Relaxed structures from a DFT study of these cases:
- perovskite BaTiO3 with 3 Sn for Ti in 8 formula units; one quasi-random cell, stress-free
- perovskite BaSnO3; stress-free

They can include metastable forms, forms that only their symmetry keeps from distorting, and reference structures, such as a clean host or a free molecule. Many lattices were held, and may come from another functional. Learned potentials proposed many of the starting structures, and made any amorphous part.

A crystal, started in the perovskite structure (8 Ba, 24 O, 3 Sn and 5 Ti atoms), loosely relaxed in PBEsol with the lattice free:
40
Lattice="8.1151 -0.0015 0.0026 -0.0015 8.0996 0.002 0.0026 0.002 8.0429" pbc="T T T"
O 1.995 6.144 0.058
Ti 1.97 6.129 1.929
O 6.037 0.032 2.03
Sn 1.979 2.081 2.03
O 4.008 2.073 2.031
Sn 6.038 2.063 2.028
O 8.073 2.07 2.031
O 6.038 4.09 2.032
O 1.977 4.168 2.046
O 0.013 6.123 2.045
O 3.95 6.123 2.048
Sn 6.033 6.112 2.032
O 1.977 8.096 2.048
Ba 3.967 0.038 4.067
Ba 8.061 0.021 4.071
O 6.067 2.04 4.11
O 2.008 2.099 4.113
Ba 3.966 4.127 4.068
Ba 8.058 4.103 4.072
O 1.997 6.145 4.12
O 6.061 6.092 4.115
O 4.076 2.076 6.05
Ti 5.926 2.174 6.045
Ti 1.888 6.044 5.974
O 2.005 0.101 6.067
Ti 1.878 1.983 6.051
O 0.034 2.071 6.05
O 6.058 4.036 6.051
O 2.005 4.169 6.068
O 0.027 6.126 6.068
O 4.066 6.13 6.069
Ti 5.935 6.222 6.054
O 6.057 8.075 6.054
Ba 3.977 0.049 8.021
Ba 8.056 0.03 8.015
O 6.066 2.041 7.99
O 2.01 2.103 7.997
Ba 3.975 4.122 8.017
Ba 8.059 4.104 8.008
O 6.064 6.093 7.998

A crystal, started in the perovskite structure (Ba8Sn3Ti5O24), relaxed in PBEsol with the lattice free:
{"group": "Cm", "cell": {"a": 11.484, "b": 11.45, "c": 8.043, "beta": 90.05}, "sites": [["Ba", "2a", 0.4944, 0, 0.4961], ["Ba", "2a", 0.4955, 0, 0.0041], ["Ba", "2a", 0.4988, 0.5, 0.4955], ["Ba", "2a", 0.4989, 0.5, 0.0062], ["Ba", "4b", 0.2471, 0.2479, 0.4958], ["Ba", "4b", 0.2471, 0.2487, 0.0051], ["O", "2a", 0.2518, 0, 0.9945], ["O", "2a", 0.2519, 0, 0.4895], ["O", "2a", 0.2531, 0.5, 0.0083], ["O", "2a", 0.2533, 0.5, 0.4907], ["O", "4b", 0.0029, 0.2503, 0.4903], ["O", "4b", 0.0031, 0.2502, 0.0073], ["O", "4b", 0.1248, 0.375, 0.7492], ["O", "4b", 0.1287, 0.121, 0.7473], ["O", "4b", 0.1298, 0.3779, 0.2494], ["O", "4b", 0.1307, 0.1219, 0.2472], ["O", "4b", 0.3711, 0.1215, 0.7471], ["O", "4b", 0.3753, 0.3746, 0.7492], ["O", "4b", 0.3795, 0.127, 0.2472], ["O", "4b", 0.3808, 0.3712, 0.2493], ["Sn", "2a", 0.25, 0.5, 0.7496], ["Sn", "4b", 0.4996, 0.2498, 0.7492], ["Ti", "2a", 0.2363, 0.5, 0.2501], ["Ti", "2a", 0.2388, 0, 0.2589], ["Ti", "2a", 0.2488, 0, 0.7618], ["Ti", "4b", 0.4875, 0.25, 0.2492]]}

A crystal, started in the perovskite structure (Ba8Sn3Ti5O24), relaxed in r2SCAN+rVV10 with the lattice free:
{"group": "Cm", "cell": {"a": 11.505, "b": 11.472, "c": 8.062, "beta": 90.05}, "sites": [["Ba", "2a", 0.495, 0, 0.4965], ["Ba", "2a", 0.4961, 0, 0.0035], ["Ba", "2a", 0.499, 0.5, 0.496], ["Ba", "2a", 0.499, 0.5, 0.0053], ["Ba", "4b", 0.2474, 0.2481, 0.4962], ["Ba", "4b", 0.2474, 0.2489, 0.0044], ["O", "2a", 0.2516, 0, 0.9937], ["O", "2a", 0.2517, 0, 0.4891], ["O", "2a", 0.2527, 0.5, 0.0076], ["O", "2a", 0.2529, 0.5, 0.4914], ["O", "4b", 0.0025, 0.2503, 0.491], ["O", "4b", 0.0026, 0.2502, 0.0066], ["O", "4b", 0.1247, 0.375, 0.7492], ["O", "4b", 0.1282, 0.1213, 0.7475], ["O", "4b", 0.1301, 0.3782, 0.2495], ["O", "4b", 0.1308, 0.1217, 0.2473], ["O", "4b", 0.3713, 0.1219, 0.7473], ["O", "4b", 0.3752, 0.3746, 0.7493], ["O", "4b", 0.3797, 0.1274, 0.2473], ["O", "4b", 0.3809, 0.371, 0.2493], ["Sn", "2a", 0.2499, 0.5, 0.7496], ["Sn", "4b", 0.4996, 0.2498, 0.7492], ["Ti", "2a", 0.2364, 0.5, 0.2501], ["Ti", "2a", 0.2388, 0, 0.2592], ["Ti", "2a", 0.2489, 0, 0.7619], ["Ti", "4b", 0.4875, 0.2501, 0.2492]]}

A crystal, started in the perovskite structure (Ba8Sn3Ti5O24), relaxed in LDA with the lattice free:
{"group": "Cm", "cell": {"a": 11.357, "b": 11.336, "c": 7.976, "beta": 90.03}, "sites": [["Ba", "2a", 0.495, 0, 0.4954], ["Ba", "2a", 0.4958, 0, 0.0046], ["Ba", "2a", 0.4994, 0.5, 0.4949], ["Ba", "2a", 0.4994, 0.5, 0.006], ["Ba", "4b", 0.2476, 0.2479, 0.4951], ["Ba", "4b", 0.2476, 0.2485, 0.0053], ["O", "2a", 0.2515, 0, 0.9961], ["O", "2a", 0.2515, 0, 0.4908], ["O", "2a", 0.2526, 0.5, 0.0084], ["O", "2a", 0.2527, 0.5, 0.4906], ["O", "4b", 0.0024, 0.2502, 0.4903], ["O", "4b", 0.0025, 0.2502, 0.0074], ["O", "4b", 0.1247, 0.375, 0.7492], ["O", "4b", 0.1286, 0.121, 0.7475], ["O", "4b", 0.129, 0.3772, 0.2494], ["O", "4b", 0.1296, 0.1226, 0.2475], ["O", "4b", 0.371, 0.1214, 0.7474], ["O", "4b", 0.3752, 0.3746, 0.7492], ["O", "4b", 0.3785, 0.1264, 0.2476], ["O", "4b", 0.3798, 0.3721, 0.2493], ["Sn", "2a", 0.25, 0.5, 0.7496], ["Sn", "4b", 0.4997, 0.2498, 0.7491], ["Ti", "2a", 0.2383, 0.5, 0.2499], ["Ti", "2a", 0.2407, 0, 0.2574], ["Ti", "2a", 0.2491, 0, 0.7598], ["Ti", "4b", 0.4894, 0.2502, 0.2492]]}
